Relaxed structures from a DFT study of the etch step (*O)(*Si)(*SiF)SiF + HF(g) → (*O)(*SiF)SiF2 + *SiH (HF breaking the Si-Si back bond; O inserted in one of its back bonds) on Si(100)-(2×1), with one F on each dimer atom

They can include metastable forms, forms that only their symmetry keeps from distorting, and reference structures, such as a clean host or a free molecule. Many lattices were held, and may come from another functional. Learned potentials proposed many of the starting structures, and made any amorphous part.

A slab (9 F, 17 H, 1 O and 56 Si atoms), relaxed in r2SCAN+rVV10 with the first 32 atoms held:
83
Lattice="10.8715 0 0 0 10.8715 0 0 0 25" pbc="T T F"
H 0.806 0.806 6.004
H 6.24 0.804 6
H 1.912 1.912 6.004
H 7.35 1.914 6
H 3.523 3.523 6.004
H 8.957 3.522 6
H 4.63 4.63 6.004
H 10.068 4.632 6
H 0.804 6.24 6
H 6.241 6.241 6.004
H 1.914 7.35 6
H 7.348 7.348 6.004
H 3.522 8.957 6
H 8.959 8.959 6.004
H 4.632 10.068 6
H 10.066 10.066 6.004
Si 0 0 6.927
Si 5.436 0 6.927
Si 2.718 2.718 6.927
Si 8.154 2.718 6.927
Si 0 5.436 6.927
Si 5.436 5.436 6.927
Si 2.718 8.154 6.927
Si 8.154 8.154 6.927
Si 4.077 1.359 8.286
Si 9.513 1.359 8.286
Si 1.359 4.077 8.286
Si 6.795 4.077 8.286
Si 4.077 6.795 8.286
Si 9.513 6.795 8.286
Si 1.359 9.513 8.286
Si 6.795 9.513 8.286
Si 8.133 0.018 9.643
Si 5.448 2.7 9.64
Si 10.86 2.731 9.639
Si 8.173 5.417 9.629
Si 2.7 5.455 9.642
Si 0.025 8.126 9.641
Si 5.413 8.177 9.644
Si 2.734 10.86 9.653
Si 4.078 4.083 10.934
Si 6.803 6.796 10.917
Si 9.522 9.51 10.92
Si 1.366 1.377 10.955
Si 9.504 4.066 11.041
Si 6.779 1.354 11.061
Si 1.362 6.785 11.075
Si 4.066 9.507 11.078
Si 5.465 5.427 12.24
Si 8.154 8.161 12.247
Si 2.707 2.771 12.296
Si 0.02 10.847 12.255
Si 8.157 2.705 12.432
Si 10.839 5.427 12.436
Si 5.41 0.016 12.469
Si 2.72 8.136 12.48
Si 9.519 1.239 13.683
Si 4.003 1.45 13.749
Si 1.248 3.949 13.749
Si 6.778 4.13 13.708
Si 4.207 6.752 13.7
Si 9.462 6.861 13.712
Si 6.851 9.475 13.709
Si 1.319 9.558 13.75
Si 2.198 0.507 14.946
Si 0.397 2.117 14.923
Si 7.677 5.94 14.92
Si 5.988 7.664 14.884
Si 10.372 8.651 14.934
Si 8.645 10.339 14.919
Si 5.038 3.186 14.972
O 2.005 4.76 14.982
Si 3.582 5.089 15.225
F 2.854 8.198 16.045
F 0.015 2.531 16.425
F 5.542 2.666 16.405
F 8.051 5.548 16.429
F 5.517 8.055 16.393
F 10.708 8.259 16.45
F 8.263 10.749 16.423
F 2.603 0.187 16.464
H 3.624 8.173 16.571
F 3.755 5.575 16.734

A slab (9 F, 17 H, 1 O and 56 Si atoms), relaxed in r2SCAN+rVV10 with the first 32 atoms held:
83
Lattice="10.8715 0 0 0 10.8715 0 0 0 25" pbc="T T F"
H 0.806 0.806 6.004
H 6.24 0.804 6
H 1.912 1.912 6.004
H 7.35 1.914 6
H 3.523 3.523 6.004
H 8.957 3.522 6
H 4.63 4.63 6.004
H 10.068 4.632 6
H 0.804 6.24 6
H 6.241 6.241 6.004
H 1.914 7.35 6
H 7.348 7.348 6.004
H 3.522 8.957 6
H 8.959 8.959 6.004
H 4.632 10.068 6
H 10.066 10.066 6.004
Si 0 0 6.927
Si 5.436 0 6.927
Si 2.718 2.718 6.927
Si 8.154 2.718 6.927
Si 0 5.436 6.927
Si 5.436 5.436 6.927
Si 2.718 8.154 6.927
Si 8.154 8.154 6.927
Si 4.077 1.359 8.286
Si 9.513 1.359 8.286
Si 1.359 4.077 8.286
Si 6.795 4.077 8.286
Si 4.077 6.795 8.286
Si 9.513 6.795 8.286
Si 1.359 9.513 8.286
Si 6.795 9.513 8.286
Si 8.132 0.021 9.642
Si 5.446 2.705 9.642
Si 10.861 2.731 9.639
Si 8.173 5.416 9.631
Si 2.699 5.454 9.643
Si 0.026 8.126 9.641
Si 5.414 8.176 9.644
Si 2.736 10.855 9.65
Si 1.369 1.371 10.949
Si 4.073 4.085 10.942
Si 6.801 6.795 10.917
Si 9.518 9.507 10.915
Si 9.51 4.069 11.041
Si 6.781 1.362 11.06
Si 1.356 6.779 11.076
Si 4.07 9.51 11.079
Si 5.463 5.431 12.249
Si 8.153 8.16 12.243
Si 0.01 10.853 12.246
Si 2.699 2.762 12.295
Si 8.163 2.71 12.43
Si 10.838 5.425 12.45
Si 5.412 0.027 12.467
Si 2.721 8.13 12.471
Si 9.526 1.248 13.688
Si 6.791 4.138 13.707
Si 4.216 6.771 13.711
Si 9.447 6.852 13.717
Si 6.855 9.484 13.694
Si 1.32 9.563 13.728
Si 4.008 1.459 13.755
Si 1.252 3.941 13.756
Si 2.201 0.503 14.942
Si 0.401 2.118 14.939
Si 7.645 5.964 14.93
Si 5.981 7.703 14.896
Si 10.362 8.658 14.894
Si 8.64 10.35 14.915
Si 5.071 3.186 14.98
O 2.069 4.727 14.952
Si 3.623 5.09 15.235
F 10.651 5.538 16.269
F 2.59 0.105 16.446
F 0.018 2.492 16.448
F 5.587 2.647 16.4
F 5.57 8.104 16.394
F 10.733 8.219 16.418
F 8.268 10.744 16.424
F 7.912 5.601 16.466
F 3.731 5.597 16.738
H 10.715 6.366 16.691

A slab (9 F, 17 H, 1 O and 56 Si atoms), relaxed in r2SCAN+rVV10 with the first 32 atoms held:
83
Lattice="10.8715 0 0 0 10.8715 0 0 0 25" pbc="T T F"
H 0.806 0.806 6.004
H 6.24 0.804 6
H 1.912 1.912 6.004
H 7.35 1.914 6
H 3.523 3.523 6.004
H 8.958 3.522 6
H 4.63 4.63 6.004
H 10.068 4.632 6
H 0.804 6.24 6
H 6.241 6.241 6.004
H 7.348 7.348 6.004
H 1.914 7.35 6
H 3.522 8.958 6
H 8.959 8.959 6.004
H 4.632 10.068 6
H 10.066 10.066 6.004
Si 0 0 6.927
Si 5.436 0 6.927
Si 2.718 2.718 6.927
Si 8.154 2.718 6.927
Si 0 5.436 6.927
Si 5.436 5.436 6.927
Si 2.718 8.154 6.927
Si 8.154 8.154 6.927
Si 4.077 1.359 8.286
Si 9.513 1.359 8.286
Si 1.359 4.077 8.286
Si 6.795 4.077 8.286
Si 4.077 6.795 8.286
Si 9.513 6.795 8.286
Si 1.359 9.513 8.286
Si 6.795 9.513 8.286
Si 2.726 0.006 9.627
Si 8.132 0.02 9.642
Si 5.451 2.701 9.641
Si 10.855 2.739 9.648
Si 2.695 5.454 9.642
Si 0.024 8.121 9.642
Si 5.427 8.161 9.634
Si 8.183 5.412 9.657
Si 1.358 1.369 10.949
Si 4.066 4.074 10.931
Si 6.785 6.774 10.947
Si 9.508 9.497 10.916
Si 4.087 9.543 10.999
Si 6.792 1.368 11.064
Si 9.542 4.08 11.095
Si 1.365 6.786 11.079
Si 10.852 10.864 12.241
Si 2.731 2.727 12.288
Si 5.392 5.431 12.279
Si 8.161 8.134 12.255
Si 2.727 8.225 12.371
Si 5.436 10.85 12.429
Si 8.139 2.735 12.458
Si 0.048 5.417 12.53
Si 4.171 6.905 13.639
Si 9.495 1.245 13.695
Si 4.009 1.355 13.708
Si 6.71 4.139 13.736
Si 9.449 6.828 13.739
Si 1.287 9.55 13.689
Si 6.86 9.454 13.706
Si 1.362 3.878 13.819
H 3.263 6.178 14.538
Si 2.189 0.444 14.928
Si 0.393 2.074 14.934
Si 7.627 5.944 14.945
Si 5.951 7.695 14.928
Si 10.365 8.64 14.914
Si 8.64 10.334 14.925
Si 5.212 2.869 15.032
O 2.271 4.452 15.089
F 6.068 2.063 16.131
Si 3.472 4.04 16.105
F 2.607 0.024 16.416
F 0.002 2.497 16.43
F 5.536 8.098 16.42
F 10.779 8.27 16.418
F 8.277 10.715 16.437
F 8.002 5.549 16.453
F 3.943 5.352 16.849
F 2.88 3.055 17.191
